Relaxed structures from a DFT study of Si on C's site near the interface of SiO2 on the polar faces of 4H-SiC

They can include metastable forms and reference structures, such as a clean host or a free molecule. Learned potentials proposed many of the starting structures, and made any amorphous part.

A periodic cell (C90H8O63Si121), relaxed in r2SCAN:
282
Lattice="11.0972 0 0 -0.4268 11.089 0 -0.8096 0.6209 25.9901" pbc="T T T"
C 4.063 4.638 0.49
C 4.927 1.639 0.639
C 3.174 7.625 0.614
C 7.962 1.04 0.72
C 1.886 2.382 0.743
C 0.975 5.301 0.714
C 6.161 6.864 0.686
C 8.278 9.025 0.692
C 2.319 10.559 0.743
C 10.853 0.108 0.756
C 10.014 3.052 0.774
C 7.035 3.889 0.76
C 9.185 6.065 0.8
C 0.185 8.288 0.786
C 5.303 9.818 0.77
Si 3.624 2.902 1.221
Si 2.756 5.854 1.156
Si 6.596 2.175 1.33
Si 5.741 5.131 1.278
Si 7.856 7.32 1.339
Si 4.88 8.086 1.318
Si 1.897 8.818 1.326
Si 7.034 10.321 1.254
Si 4.033 11.044 1.348
Si 1.461 0.661 1.364
Si 0.607 3.579 1.369
Si 8.738 4.317 1.375
Si -0.223 6.585 1.419
Si 9.985 9.496 1.365
Si 9.634 1.363 1.48
C 3.619 2.902 3.148
C 2.752 5.845 3.109
C 1.47 0.67 3.244
C 6.596 2.152 3.217
C 0.62 3.611 3.246
C 8.736 4.358 3.246
C 5.73 5.113 3.177
C 7.878 7.319 3.219
C 4.88 8.073 3.201
C 1.906 8.806 3.215
C 10.002 9.521 3.244
C 7.036 10.313 3.175
C 4.035 11.038 3.225
C 9.603 1.389 3.314
C -0.22 6.573 3.272
Si 6.172 0.43 3.843
Si 3.186 1.181 3.84
Si 5.311 3.389 3.824
Si 2.341 4.129 3.805
Si 7.439 5.596 3.839
Si 4.45 6.342 3.806
Si 1.498 7.073 3.833
Si 6.593 8.572 3.819
Si 3.608 9.309 3.848
Si 0.211 1.898 3.903
Si 8.3 2.634 3.872
Si 10.446 4.846 3.875
Si 9.584 7.805 3.874
Si 0.621 10.028 3.863
Si 8.728 10.752 3.881
C 6.172 0.42 5.736
C 3.185 1.177 5.742
C 5.314 3.385 5.725
C 2.342 4.131 5.716
C 7.443 5.599 5.73
C 4.454 6.345 5.709
C 1.494 7.076 5.728
C 6.591 8.568 5.718
C 3.609 9.307 5.742
C 0.201 1.903 5.776
C 8.3 2.636 5.751
C 10.444 4.854 5.753
C 9.586 7.811 5.756
C 0.624 10.034 5.757
C 8.728 10.759 5.76
Si 5.73 5.115 6.345
Si 7.865 7.332 6.348
Si 1.481 0.675 6.384
Si 9.58 1.4 6.37
Si 6.589 2.143 6.356
Si 3.612 2.9 6.366
Si 0.64 3.634 6.366
Si 8.729 4.365 6.357
Si 2.763 5.849 6.366
Si -0.215 6.582 6.357
Si 4.886 8.068 6.351
Si 1.909 8.8 6.37
Si 10.013 9.536 6.384
Si 7.02 10.281 6.375
Si 4.038 11.03 6.374
C 9.578 1.399 8.243
C 6.586 2.137 8.235
C 0.644 3.636 8.245
C 8.733 4.366 8.233
C 5.728 5.119 8.229
C -0.211 6.589 8.233
C 7.863 7.34 8.224
C 4.888 8.064 8.244
C 1.475 0.682 8.27
C 3.61 2.899 8.263
C 2.759 5.851 8.266
C 1.907 8.8 8.257
C 10.016 9.543 8.268
C 7.022 10.286 8.263
C 4.035 11.027 8.274
Si 10.039 3.115 8.838
Si 6.995 3.867 8.823
Si 9.163 6.123 8.813
Si 7.873 0.924 8.896
Si 4.886 1.674 8.906
Si 1.909 2.41 8.91
Si 4.034 4.62 8.904
Si 1.053 5.354 8.9
Si 6.166 6.837 8.879
Si 3.19 7.576 8.904
Si 0.201 8.307 8.89
Si 8.303 9.053 8.892
Si 5.322 9.779 8.892
Si 2.315 10.527 8.887
Si -0.663 11.275 8.898
C 10.048 3.105 10.7
C 6.989 3.858 10.674
C 9.162 6.132 10.66
C 7.875 0.929 10.806
C 4.883 1.688 10.823
C 1.905 2.424 10.82
C 4.037 4.628 10.812
C 1.049 5.352 10.812
C 6.169 6.836 10.78
C 3.194 7.579 10.814
C 0.199 8.301 10.781
C 8.309 9.053 10.789
C 5.332 9.771 10.788
C 2.295 10.527 10.768
C -0.669 11.286 10.793
Si 8.734 4.37 11.091
Si 4.02 11.008 11.328
Si 1.466 0.698 11.417
Si 9.578 1.435 11.439
Si 6.611 2.174 11.435
Si 5.774 5.098 11.384
Si 2.76 5.859 11.449
Si -0.261 6.571 11.388
Si 7.885 7.311 11.384
Si 1.897 8.801 11.426
Si 10.029 9.551 11.396
Si 7.035 10.287 11.433
Si 3.595 2.924 11.487
Si 0.597 3.632 11.452
Si 4.901 8.059 11.468
C 8.75 4.374 12.814
C 1.411 0.732 13.284
C 5.828 5.065 13.268
C -0.303 6.534 13.29
C 7.907 7.285 13.284
C 1.842 8.755 13.309
C 10.067 9.562 13.271
C 7.112 10.265 13.321
C 9.547 1.466 13.409
C 6.674 2.233 13.37
C 3.557 3.032 13.447
C 0.547 3.642 13.415
C 2.765 5.891 13.355
C 4.937 7.984 13.424
Si 4.022 10.977 13.572
Si 10.19 4.816 13.85
Si 7.641 5.454 13.797
Si 8.37 2.926 13.865
Si 4.561 6.248 13.93
Si 1.375 7.055 13.907
Si 9.603 7.825 13.852
Si 0.654 10.072 13.907
Si 8.793 10.764 13.926
Si 0.146 1.896 13.998
Si 5.354 3.41 13.961
Si 2.219 4.253 14.036
Si 6.672 8.53 13.975
Si 6.462 0.518 14.066
Si 2.978 1.395 14.086
Si 3.49 8.942 14.173
C 8.724 4.427 15.145
H 1.229 7.083 15.361
O 9.543 7.942 15.487
O 5.518 3.579 15.597
O 4.747 6.092 15.569
O 6.995 8.58 15.611
O 0.758 10.265 15.551
O 8.791 10.509 15.563
O 6.444 0.513 15.682
O 2.746 1.382 15.72
O 0.235 1.627 15.667
O 1.959 4.492 15.659
O 3.22 8.639 15.75
Si 8.5 9.011 16.143
H 8.704 4.458 16.232
Si 1.421 0.624 16.284
Si 5.157 4.848 16.538
H 10.28 1.716 17.069
Si 2.358 5.028 17.141
Si 6.269 0.776 17.245
O 2.364 6.635 17.289
Si 3.003 8.12 17.264
O 3.85 4.468 17.414
O 7.394 1.887 17.531
O 4.859 1.448 17.721
O 6.246 5.233 17.665
O 8.752 8.964 17.715
O 4.485 8.138 17.896
O 6.022 10.402 17.944
O 1.166 11.492 17.87
O 9.991 1.516 17.973
O 2.02 9.061 18.14
O 1.451 4.408 18.326
Si 8.64 2.198 18.49
O 8.818 3.814 18.577
Si 5.544 9.043 18.701
O 8.972 6.522 18.784
Si 8.382 8.023 18.974
Si 1.445 10.321 18.984
Si 4.545 2.181 19.146
O 6.769 8.053 19.055
Si 5.876 5.009 19.268
O 2.978 2.521 19.356
O 5.453 3.463 19.446
Si 8.725 5.107 19.547
Si 1.853 3.622 19.695
H 4.834 5.917 19.736
O 0.034 10.05 19.706
O 8.222 1.492 19.879
O 7.224 5.208 20.146
O 4.843 9.496 20.072
O 2.503 10.666 20.186
O 5.017 1.107 20.251
O 0.495 2.955 20.281
O 8.987 8.674 20.311
O 9.806 4.896 20.726
Si 4.055 10.747 20.698
O 2.411 4.636 20.866
Si 10.07 9.729 20.876
Si 8.688 1.199 21.382
Si -0.521 3.621 21.372
O 9.281 11.029 21.426
O 1.057 6.71 21.739
O 9.506 2.523 21.84
O -0.24 9.025 22.102
Si 1.665 5.264 22.17
O 7.346 0.948 22.268
O 4.493 10.703 22.257
O 0.434 4.242 22.547
Si 0.199 7.632 22.759
Si 5.612 11.533 23.101
O 9.969 6.789 23.193
O 2.565 5.553 23.482
O 5.228 1.587 23.867
O 1.148 7.905 24.047
O 8.837 4.458 24.091
O 4.079 3.703 24.207
O 9.791 2.036 24.334
O 5.099 5.984 24.306
O 3.943 8.175 24.258
O 6.688 8.243 24.266
O 2.389 10.109 24.321
O 8.701 10.384 24.326
O 6.144 10.641 24.325
O -0.001 11.221 24.325
O 2.616 1.577 24.354
Si 9.595 5.873 24.463
Si 3.687 5.187 24.595
Si 4.059 2.213 24.753
Si 5.331 7.511 24.809
Si 2.448 8.555 24.757
Si 7.317 9.668 24.833
Si 1.5 11.311 24.892
Si 9.638 11.621 24.886
Si 8.806 3.123 25.04
O 7.457 2.137 25.312
O -0.088 5.661 25.275
O 8.554 6.764 25.341
H 0.995 3.015 25.638
H 6.259 4.498 25.656
H -0.645 8.863 25.681
H 4.458 10.448 25.668

A periodic cell (C90H8O63Si121, charge +1, net moment 1 μB), relaxed in r2SCAN:
282
Lattice="11.0972 0 0 -0.4268 11.089 0 -0.8096 0.6209 25.9901" pbc="T T T"
C 4.061 4.639 0.49
C 4.925 1.64 0.639
C 3.173 7.626 0.614
C 7.96 1.04 0.72
C 1.885 2.384 0.743
C 0.973 5.302 0.713
C 6.16 6.865 0.685
C 8.278 9.025 0.693
C 2.317 10.56 0.742
C 10.851 0.11 0.753
C 10.012 3.052 0.773
C 7.033 3.89 0.76
C 9.184 6.066 0.801
C 0.184 8.289 0.787
C 5.301 9.818 0.77
Si 3.623 2.904 1.218
Si 2.754 5.856 1.152
Si 6.595 2.176 1.327
Si 5.739 5.132 1.274
Si 7.855 7.321 1.337
Si 4.878 8.087 1.315
Si 1.896 8.819 1.324
Si 7.033 10.322 1.251
Si 4.031 11.045 1.345
Si 1.459 0.662 1.36
Si 0.605 3.58 1.365
Si 8.737 4.318 1.373
Si -0.225 6.586 1.417
Si 9.984 9.498 1.362
Si 9.633 1.365 1.478
C 3.619 2.903 3.148
C 2.751 5.846 3.109
C 1.469 0.672 3.244
C 6.595 2.154 3.218
C 0.619 3.612 3.246
C 8.736 4.359 3.248
C 5.73 5.114 3.178
C 7.877 7.321 3.221
C 4.879 8.074 3.201
C 1.905 8.808 3.215
C 10.002 9.522 3.245
C 7.035 10.314 3.175
C 4.035 11.039 3.226
C 9.603 1.39 3.314
C -0.221 6.574 3.273
Si 6.172 0.432 3.838
Si 3.185 1.183 3.835
Si 5.31 3.391 3.82
Si 2.34 4.131 3.801
Si 7.439 5.597 3.836
Si 4.449 6.343 3.801
Si 1.497 7.074 3.83
Si 6.593 8.574 3.815
Si 3.607 9.31 3.843
Si 0.21 1.899 3.899
Si 8.3 2.636 3.868
Si 10.445 4.847 3.872
Si 9.583 7.807 3.87
Si 0.62 10.029 3.859
Si 8.728 10.754 3.877
C 6.172 0.422 5.736
C 3.186 1.179 5.743
C 5.314 3.386 5.726
C 2.342 4.132 5.717
C 7.443 5.601 5.732
C 4.454 6.345 5.71
C 1.494 7.077 5.73
C 6.592 8.57 5.719
C 3.609 9.308 5.742
C 0.202 1.904 5.777
C 8.301 2.637 5.753
C 10.444 4.855 5.755
C 9.586 7.813 5.758
C 0.624 10.035 5.758
C 8.729 10.761 5.761
Si 6.59 2.145 6.35
Si 5.731 5.116 6.34
Si 7.866 7.333 6.344
Si 4.885 8.068 6.344
Si 1.482 0.677 6.377
Si 9.582 1.401 6.366
Si 3.612 2.902 6.36
Si 0.64 3.635 6.362
Si 8.73 4.367 6.353
Si 2.763 5.85 6.362
Si -0.215 6.584 6.353
Si 1.909 8.8 6.363
Si 10.014 9.538 6.38
Si 7.021 10.283 6.367
Si 4.039 11.031 6.365
C 9.581 1.401 8.247
C 6.589 2.139 8.236
C 0.646 3.638 8.248
C 8.734 4.368 8.238
C 5.729 5.12 8.232
C -0.211 6.59 8.236
C 7.864 7.343 8.227
C 4.887 8.064 8.243
C 1.477 0.684 8.272
C 3.612 2.901 8.264
C 2.76 5.852 8.269
C 1.907 8.8 8.258
C 10.017 9.546 8.272
C 7.024 10.288 8.263
C 4.037 11.028 8.274
Si 10.041 3.117 8.836
Si 6.997 3.87 8.819
Si 9.164 6.126 8.811
Si 7.876 0.926 8.889
Si 4.889 1.678 8.893
Si 1.912 2.412 8.905
Si 4.036 4.623 8.9
Si 1.053 5.356 8.896
Si 6.167 6.839 8.873
Si 3.19 7.576 8.898
Si 0.2 8.309 8.886
Si 8.304 9.055 8.887
Si 5.325 9.777 8.876
Si 2.317 10.525 8.875
Si -0.66 11.277 8.895
C 10.05 3.107 10.705
C 6.991 3.863 10.678
C 9.16 6.136 10.664
C 7.879 0.932 10.81
C 4.889 1.69 10.822
C 1.911 2.425 10.825
C 4.039 4.629 10.817
C 1.048 5.354 10.816
C 6.168 6.839 10.782
C 3.192 7.579 10.817
C 0.195 8.304 10.785
C 8.307 9.059 10.794
C 5.335 9.767 10.777
C 2.297 10.524 10.766
C -0.661 11.29 10.801
Si 8.735 4.373 11.091
Si 4.03 11.008 11.282
Si 1.48 0.7 11.409
Si 9.585 1.438 11.434
Si 6.617 2.18 11.424
Si 0.6 3.634 11.449
Si 5.775 5.102 11.382
Si 2.759 5.858 11.448
Si -0.263 6.573 11.387
Si 7.883 7.314 11.382
Si 1.894 8.797 11.423
Si 10.027 9.555 11.393
Si 7.029 10.292 11.419
Si 3.6 2.926 11.481
Si 4.896 8.058 11.462
C 8.752 4.376 12.818
C 1.458 0.716 13.291
C 5.833 5.078 13.27
C -0.308 6.537 13.294
C 7.902 7.292 13.287
C 1.829 8.749 13.313
C 10.047 9.568 13.275
C 7.064 10.272 13.324
C 9.564 1.464 13.417
C 6.678 2.245 13.376
C 0.554 3.641 13.418
C 2.767 5.889 13.359
C 4.928 7.99 13.429
C 3.575 3.035 13.458
Si 4.003 10.946 13.525
Si 7.643 5.461 13.802
Si 8.388 2.94 13.882
Si 10.192 4.821 13.855
Si 4.557 6.249 13.94
Si 1.367 7.047 13.914
Si 9.595 7.828 13.86
Si 0.645 10.065 13.922
Si 8.781 10.777 13.943
Si 0.168 1.904 14.017
Si 5.366 3.438 13.978
Si 6.658 8.522 13.988
Si 6.472 0.566 14.081
Si 3 1.43 14.128
Si 2.217 4.261 14.051
Si 3.47 8.925 14.193
C 8.73 4.436 15.154
H 1.227 7.079 15.369
O 9.537 7.954 15.492
O 5.53 3.594 15.608
O 4.745 6.097 15.575
O 6.984 8.579 15.616
O 0.748 10.263 15.561
O 8.758 10.516 15.572
O 6.307 0.476 15.672
O 2.773 1.353 15.744
O 0.267 1.634 15.676
O 1.953 4.485 15.667
O 3.209 8.649 15.767
H 8.711 4.467 16.241
Si 8.486 9.009 16.159
Si 1.428 0.611 16.31
Si 5.155 4.859 16.558
H 10.319 1.77 17.111
Si 2.35 5.022 17.156
Si 6.252 0.752 17.259
O 2.353 6.63 17.284
Si 2.994 8.113 17.284
O 3.844 4.465 17.415
O 7.434 1.82 17.46
O 4.867 1.45 17.747
O 6.236 5.248 17.684
O 8.739 8.962 17.726
O 4.48 8.12 17.903
O 6.015 10.376 17.936
O 1.173 11.485 17.887
O 10.01 1.532 17.996
O 2.014 9.056 18.153
O 1.444 4.396 18.332
Si 8.628 2.182 18.48
O 8.765 3.803 18.556
Si 5.537 9.026 18.714
O 8.961 6.507 18.762
Si 8.377 8.006 18.982
Si 1.439 10.31 19.009
O 6.763 8.039 19.062
Si 4.547 2.18 19.176
Si 5.875 5.01 19.292
O 2.982 2.525 19.362
O 5.469 3.457 19.45
Si 8.717 5.095 19.536
Si 1.85 3.616 19.71
O 0.021 10.041 19.708
H 4.822 5.904 19.762
O 8.184 1.477 19.859
O 4.833 9.494 20.074
O 7.227 5.214 20.159
O 2.495 10.657 20.206
O 5.009 1.1 20.275
O 0.499 2.934 20.288
O 8.989 8.647 20.316
O 9.815 4.879 20.692
Si 4.048 10.737 20.72
O 2.402 4.637 20.87
Si 10.058 9.718 20.882
Si 8.664 1.191 21.366
Si -0.527 3.608 21.367
O 9.255 11.02 21.404
O 1.048 6.71 21.742
O 9.486 2.516 21.815
O -0.247 9.029 22.109
Si 1.652 5.264 22.176
O 7.33 0.941 22.259
O 4.49 10.684 22.272
O 0.418 4.239 22.543
Si 0.192 7.633 22.764
Si 5.606 11.528 23.109
O 9.962 6.789 23.193
O 2.552 5.549 23.487
O 5.221 1.586 23.864
O 8.831 4.459 24.089
O 1.143 7.906 24.05
O 4.078 3.705 24.206
O 9.784 2.036 24.325
O 5.094 5.986 24.304
O 3.94 8.177 24.257
O 6.685 8.245 24.263
O 2.386 10.111 24.32
O 8.7 10.383 24.323
O 6.146 10.646 24.334
O -0.004 11.224 24.323
O 2.611 1.581 24.354
Si 9.589 5.874 24.463
Si 3.682 5.188 24.594
Si 4.054 2.216 24.751
Si 5.328 7.513 24.806
Si 2.446 8.557 24.755
Si 7.317 9.667 24.832
Si 1.496 11.313 24.889
Si 9.635 11.623 24.881
Si 8.802 3.123 25.037
O 7.454 2.137 25.312
O -0.093 5.662 25.275
O 8.549 6.765 25.343
H 0.994 3.017 25.638
H 6.258 4.5 25.655
H -0.647 8.864 25.681
H 4.456 10.448 25.669

A periodic cell (C90H8O63Si121, charge +2), relaxed in r2SCAN:
282
Lattice="11.0972 0 0 -0.4268 11.089 0 -0.8096 0.6209 25.9901" pbc="T T T"
C 4.065 4.671 0.477
C 4.938 1.67 0.627
C 3.175 7.66 0.602
C 10.857 0.146 0.745
C 7.968 1.077 0.711
C 1.892 2.418 0.734
C 0.976 5.339 0.699
C 6.167 6.899 0.672
C 8.294 9.054 0.697
C 2.324 10.598 0.736
C 10.019 3.089 0.763
C 7.04 3.927 0.75
C 9.19 6.103 0.793
C 0.193 8.326 0.78
C 5.306 9.85 0.768
Si 2.759 5.889 1.138
Si 3.632 2.935 1.205
Si 7.042 10.355 1.237
Si 6.604 2.212 1.318
Si 5.745 5.167 1.26
Si 7.862 7.353 1.333
Si 4.884 8.119 1.305
Si 1.905 8.855 1.315
Si 4.039 11.079 1.338
Si 1.466 0.699 1.353
Si 0.612 3.616 1.351
Si 8.744 4.354 1.362
Si -0.217 6.622 1.407
Si 9.996 9.534 1.359
Si 9.641 1.401 1.467
C 3.63 2.937 3.139
C 2.761 5.881 3.1
C 1.48 0.706 3.238
C 6.606 2.189 3.211
C 0.63 3.647 3.236
C 8.746 4.395 3.239
C 5.739 5.15 3.169
C 7.885 7.355 3.218
C 4.889 8.108 3.195
C 1.917 8.843 3.209
C 10.014 9.558 3.243
C 7.045 10.348 3.168
C 4.045 11.074 3.221
C 9.613 1.424 3.307
C -0.21 6.61 3.265
Si 6.184 0.466 3.828
Si 3.196 1.217 3.825
Si 5.322 3.426 3.808
Si 2.351 4.165 3.787
Si 7.449 5.631 3.826
Si 4.46 6.379 3.792
Si 1.508 7.11 3.82
Si 6.602 8.608 3.808
Si 3.619 9.343 3.835
Si 0.223 1.934 3.888
Si 8.312 2.671 3.856
Si 10.457 4.883 3.86
Si 9.593 7.84 3.862
Si 0.632 10.064 3.852
Si 8.737 10.787 3.87
C 6.187 0.457 5.732
C 3.2 1.213 5.737
C 8.316 2.672 5.743
C 5.33 3.423 5.718
C 2.357 4.168 5.707
C 10.46 4.89 5.746
C 7.458 5.634 5.725
C 4.469 6.384 5.708
C 1.508 7.113 5.725
C 6.604 8.604 5.719
C 3.623 9.342 5.74
C 0.218 1.936 5.771
C 9.599 7.844 5.752
C 0.638 10.067 5.755
C 8.739 10.792 5.761
Si 9.596 1.435 6.35
Si 6.607 2.181 6.335
Si 3.628 2.938 6.343
Si 0.656 3.67 6.346
Si 8.747 4.402 6.339
Si 5.746 5.154 6.328
Si 2.777 5.886 6.35
Si -0.199 6.618 6.344
Si 7.879 7.365 6.336
Si 4.9 8.107 6.345
Si 1.498 0.707 6.368
Si 1.923 8.835 6.359
Si 10.027 9.567 6.369
Si 7.029 10.315 6.366
Si 4.054 11.065 6.351
C 9.599 1.433 8.232
C 6.612 2.176 8.23
C 0.664 3.671 8.236
C 8.757 4.401 8.228
C 5.748 5.16 8.223
C -0.19 6.625 8.234
C 7.88 7.372 8.225
C 1.498 0.708 8.273
C 3.631 2.937 8.252
C 2.777 5.887 8.261
C 4.903 8.108 8.261
C 1.928 8.835 8.266
C 10.031 9.571 8.267
C 7.029 10.319 8.28
C 4.054 11.066 8.268
Si 10.061 3.147 8.821
Si 7.02 3.913 8.798
Si 9.185 6.157 8.804
Si -0.224 0.213 8.871
Si 7.902 0.961 8.875
Si 4.909 1.711 8.865
Si 1.93 2.444 8.879
Si 4.056 4.662 8.879
Si 1.074 5.388 8.886
Si 6.183 6.877 8.873
Si 3.207 7.605 8.9
Si 0.222 8.341 8.886
Si 8.319 9.082 8.876
Si 5.32 9.827 8.898
Si 2.35 10.558 8.873
C 10.078 3.129 10.695
C 7.021 3.914 10.658
C 9.188 6.164 10.662
C 7.911 0.963 10.804
C 4.922 1.74 10.798
C 1.935 2.444 10.798
C 4.066 4.672 10.798
C 1.077 5.38 10.81
C 6.183 6.882 10.789
C 3.214 7.6 10.825
C 0.228 8.337 10.797
C 8.319 9.08 10.785
C 2.344 10.554 10.791
C -0.657 11.303 10.774
C 5.314 9.834 10.866
Si 8.769 4.401 11.082
Si 1.474 0.705 11.335
Si 9.622 1.462 11.434
Si 6.657 2.232 11.363
Si 3.63 2.976 11.416
Si 0.63 3.658 11.427
Si 5.798 5.141 11.378
Si -0.233 6.598 11.384
Si 7.905 7.335 11.375
Si 1.937 8.817 11.436
Si 10.036 9.573 11.383
Si 7.055 10.318 11.396
Si 4.025 11.122 11.364
Si 2.783 5.878 11.453
Si 4.902 8.084 11.49
C 8.781 4.376 12.81
C 1.5 0.667 13.2
C 6.7 2.26 13.311
C 5.854 5.091 13.274
C -0.27 6.554 13.292
C 7.921 7.301 13.279
C 1.913 8.775 13.34
C 10.04 9.58 13.27
C 7.037 10.297 13.304
C 3.626 2.97 13.399
C 0.599 3.643 13.388
C 2.806 5.863 13.377
C 9.642 1.471 13.47
C 4.93 8.013 13.459
Si 3.194 1.207 13.626
Si 6.301 0.562 13.776
Si 10.231 4.822 13.844
Si 7.673 5.462 13.799
Si 8.439 2.93 13.877
Si 5.398 3.429 13.937
Si 1.415 7.038 13.94
Si 9.613 7.831 13.858
Si 0.655 10.034 13.861
Si 0.311 1.902 13.99
Si 2.258 4.213 14.042
Si 4.58 6.24 13.99
Si 6.664 8.521 13.966
Si 8.775 10.798 13.964
Si 3.519 8.925 14.313
C 8.755 4.434 15.146
Si 4.272 10.903 15.177
O 3.265 0.805 15.384
H 1.226 7.028 15.392
O 9.54 7.95 15.492
O 0.771 10.203 15.511
O 0.779 1.71 15.607
O 5.557 3.484 15.576
O 4.779 5.978 15.622
O 6.965 8.572 15.59
O 8.732 10.49 15.584
O 2.001 4.437 15.66
O 3.195 8.326 15.805
Si 1.667 0.49 16.205
H 8.742 4.459 16.232
Si 8.461 8.975 16.155
O 5.053 10.729 16.54
Si 5.16 4.702 16.584
Si 2.382 4.874 17.186
O 7.523 1.38 17.302
O 3.849 4.239 17.408
Si 3.078 7.956 17.378
O 2.46 6.465 17.456
Si 6.222 0.493 17.708
O 8.602 8.861 17.728
O 6.192 5.035 17.772
O 1.491 11.414 17.775
O 10.051 1.42 17.98
O 4.569 8.12 17.98
O 5.045 1.532 18.085
O 2.063 8.936 18.175
O 1.451 4.202 18.318
Si 8.601 2.013 18.37
O 8.662 3.645 18.4
H -0.321 1.761 18.518
O 8.919 6.355 18.636
O 6.188 10.322 18.636
Si 8.381 7.851 18.978
Si 5.558 8.862 19.031
Si 1.531 10.236 18.981
O 6.787 7.853 19.291
Si 5.85 4.948 19.405
Si 8.693 4.935 19.409
Si 4.549 2.139 19.502
O 2.959 2.387 19.519
O 0.042 10.103 19.571
Si 1.835 3.51 19.749
O 8.047 1.476 19.797
O 5.323 3.487 19.84
H 4.868 5.954 19.798
O 7.271 5.09 20.158
O 9.174 8.467 20.223
O 2.497 10.555 20.248
O 0.48 2.779 20.273
O 4.69 9.217 20.331
O 4.968 0.969 20.521
O 9.834 4.714 20.52
Si -0.993 9.671 20.759
O 2.336 4.582 20.868
Si 4.006 10.572 20.897
O 9.175 10.919 21.202
Si 8.588 1.098 21.279
Si -0.566 3.494 21.326
O 1.015 6.67 21.728
O 9.445 2.396 21.757
O -0.168 9.055 22.007
O 7.296 0.817 22.211
Si 1.589 5.218 22.175
O 4.467 10.54 22.441
O 0.345 4.182 22.492
Si 0.202 7.659 22.726
Si 5.593 11.492 23.145
O 9.954 6.851 23.177
O 2.497 5.485 23.485
O 5.215 1.606 23.811
O 1.161 7.933 24.004
O 8.83 4.506 24.077
O 4.135 3.738 24.207
O 3.935 8.225 24.25
O 6.675 8.301 24.243
O 2.623 1.625 24.344
O 9.774 2.078 24.311
O 5.065 6.036 24.271
O 2.366 10.148 24.311
O 8.717 10.412 24.31
O -0.001 11.285 24.306
Si 9.582 5.928 24.449
O 6.178 10.721 24.419
Si 3.674 5.208 24.577
Si 4.075 2.244 24.736
Si 2.441 8.596 24.743
Si 5.323 7.555 24.79
Si 7.34 9.696 24.843
Si 1.497 11.361 24.883
Si 9.636 11.667 24.871
Si 8.799 3.169 25.026
O 7.447 2.187 25.304
O -0.098 5.713 25.258
O 8.542 6.815 25.333
H 1.001 3.048 25.629
H 6.261 4.535 25.645
H -0.639 8.905 25.674
H 4.452 10.477 25.667
